Relaxed structures: Ti(0001) on Ti2N(110) (anti-rutile structure)

The metal film is strained to fit the substrate, and the learned potential PET-MAD placed it. DFT then relaxed the substrate's upper half and the film's two nearest planes, with the rest of the film rigid.

The strained film alone (48 Ti atoms), relaxed in r2SCAN+rVV10:
48
Lattice="-6.9649 3.0186 0 -6.9649 -9.0557 0 0 0 29.529" pbc="T T F"
Ti -7.446 -5.573 16.671
Ti -1.107 -1.322 16.896
Ti -10.341 -5.333 17.04
Ti -2.831 -3.591 16.971
Ti -6.943 -0.782 16.963
Ti -5.219 1.458 17.005
Ti -6.416 -8.056 17.093
Ti -9.224 -7.845 17.063
Ti -4.649 -5.844 17.05
Ti -5.788 -3.355 17.076
Ti -8.674 -3.141 17.056
Ti -4.021 -1.067 17.068
Ti -6.117 -6.371 19.229
Ti -8.868 -6.141 19.164
Ti -11.861 -5.897 19.211
Ti -4.281 -4.125 19.227
Ti -7.251 -3.96 19.24
Ti -2.532 -1.895 19.19
Ti -5.525 -1.617 19.225
Ti -8.351 -1.403 19.201
Ti -3.756 0.663 19.239
Ti -6.657 0.881 19.219
Ti -10.166 -3.639 19.265
Ti -0.875 0.304 19.27
Ti -6.482 -8.184 21.68
Ti -9.384 -7.932 21.68
Ti -4.74 -5.92 21.68
Ti -7.642 -5.668 21.68
Ti -10.544 -5.417 21.68
Ti -2.999 -3.656 21.68
Ti -5.901 -3.404 21.68
Ti -8.803 -3.153 21.68
Ti -1.258 -1.392 21.68
Ti -4.16 -1.14 21.68
Ti -7.062 -0.889 21.68
Ti -5.321 1.375 21.68
Ti -6.288 -6.59 23.993
Ti -9.19 -6.339 23.993
Ti -12.092 -6.087 23.993
Ti -4.547 -4.327 23.993
Ti -7.449 -4.075 23.993
Ti -10.351 -3.823 23.993
Ti -2.806 -2.063 23.993
Ti -5.708 -1.811 23.993
Ti -8.61 -1.56 23.993
Ti -1.064 0.201 23.993
Ti -3.966 0.453 23.993
Ti -6.868 0.704 23.993

The substrate's slab alone (24 N and 48 Ti atoms), relaxed in r2SCAN+rVV10:
72
Lattice="-6.9649 3.0186 0 -6.9649 -9.0557 0 0 0 29.529" pbc="T T F"
Ti -10.447 -6.04 5.5
Ti -10.447 -3.021 5.5
Ti -3.482 -3.021 5.5
Ti -3.482 -0.002 5.5
N -6.966 -6.039 6.722
N -6.966 -3.02 6.722
N -6.966 -0.002 6.722
N -0.001 -0.002 6.722
Ti -8.343 -7.548 6.791
Ti -12.555 -4.53 6.793
N -10.449 -4.53 6.791
Ti -8.343 -4.529 6.791
Ti -5.59 -4.53 6.793
N -3.484 -4.53 6.791
Ti -8.343 -1.511 6.791
Ti -5.59 -1.511 6.793
N -3.484 -1.511 6.791
Ti -1.378 -1.511 6.791
Ti -5.59 1.507 6.793
N -3.484 1.507 6.791
Ti -10.448 -6.038 8.202
Ti -10.448 -3.02 8.202
Ti -3.483 -3.02 8.202
Ti -3.483 -0.001 8.202
Ti -6.966 -6.037 8.864
Ti -6.966 -3.019 8.864
Ti -6.966 0 8.864
Ti -0.001 0 8.864
Ti -9.032 -7.546 10.272
N -6.965 -7.546 10.272
N -10.447 -6.037 10.272
Ti -11.863 -4.528 10.272
Ti -9.032 -4.528 10.272
N -6.965 -4.528 10.272
Ti -4.898 -4.528 10.272
N -10.447 -3.019 10.272
N -3.482 -3.019 10.272
Ti -9.032 -1.509 10.272
N -6.965 -1.509 10.272
Ti -4.898 -1.509 10.272
Ti -2.067 -1.509 10.272
N -3.482 0 10.272
N -6.965 1.509 10.272
Ti -4.898 1.509 10.272
Ti -6.965 -6.037 11.679
Ti -6.965 -3.019 11.679
Ti -6.965 0 11.679
Ti 0 0 11.679
Ti -10.448 -6.038 12.34
Ti -10.448 -3.02 12.34
Ti -3.483 -3.02 12.34
Ti -3.483 -0.001 12.34
N -10.447 -4.53 13.75
N -10.447 -1.511 13.75
N -3.482 -1.511 13.75
N -3.482 1.507 13.75
Ti -8.342 -7.548 13.752
N -6.965 -6.039 13.821
Ti -12.553 -4.53 13.752
Ti -8.342 -4.529 13.752
Ti -5.588 -4.53 13.752
N -6.965 -3.02 13.821
Ti -8.342 -1.511 13.752
Ti -5.588 -1.511 13.752
Ti -1.377 -1.511 13.752
N -6.965 -0.002 13.821
Ti -5.588 1.507 13.752
N -6.965 3.017 13.821
Ti -10.447 -6.039 15.042
Ti -10.447 -3.021 15.042
Ti -3.483 -3.021 15.042
Ti -3.483 -0.002 15.042

The strained film alone (48 Ti atoms), relaxed in r2SCAN+rVV10:
48
Lattice="-6.9649 3.0186 0 -6.9649 -9.0557 0 0 0 29.529" pbc="T T F"
Ti -6.684 -8.141 17.194
Ti -9.586 -7.889 17.194
Ti -4.943 -5.877 17.194
Ti -7.845 -5.625 17.194
Ti -10.747 -5.374 17.194
Ti -3.201 -3.613 17.194
Ti -6.103 -3.362 17.194
Ti -9.005 -3.11 17.194
Ti -1.46 -1.349 17.194
Ti -4.362 -1.098 17.194
Ti -7.264 -0.846 17.194
Ti -5.523 1.418 17.194
Ti -6.373 -6.443 19.413
Ti -9.275 -6.191 19.413
Ti -12.177 -5.94 19.413
Ti -4.631 -4.179 19.413
Ti -7.533 -3.927 19.413
Ti -10.435 -3.676 19.413
Ti -2.89 -1.915 19.413
Ti -5.792 -1.663 19.413
Ti -8.694 -1.412 19.413
Ti -1.149 0.349 19.413
Ti -4.051 0.601 19.413
Ti -6.953 0.852 19.413
Ti -6.791 -8.213 21.863
Ti -5.05 -5.949 21.863
Ti -7.952 -5.697 21.863
Ti -10.854 -5.446 21.863
Ti -3.308 -3.685 21.863
Ti -6.211 -3.433 21.863
Ti -9.113 -3.182 21.863
Ti -1.567 -1.421 21.863
Ti -4.469 -1.169 21.863
Ti -7.371 -0.918 21.863
Ti -2.728 1.095 21.863
Ti -5.63 1.346 21.863
Ti -6.598 -6.62 24.176
Ti -9.5 -6.368 24.176
Ti -12.402 -6.116 24.176
Ti -4.856 -4.356 24.176
Ti -7.758 -4.104 24.176
Ti -10.66 -3.853 24.176
Ti -3.115 -2.092 24.176
Ti -6.017 -1.84 24.176
Ti -8.919 -1.589 24.176
Ti -1.374 0.172 24.176
Ti -4.276 0.424 24.176
Ti -7.178 0.675 24.176
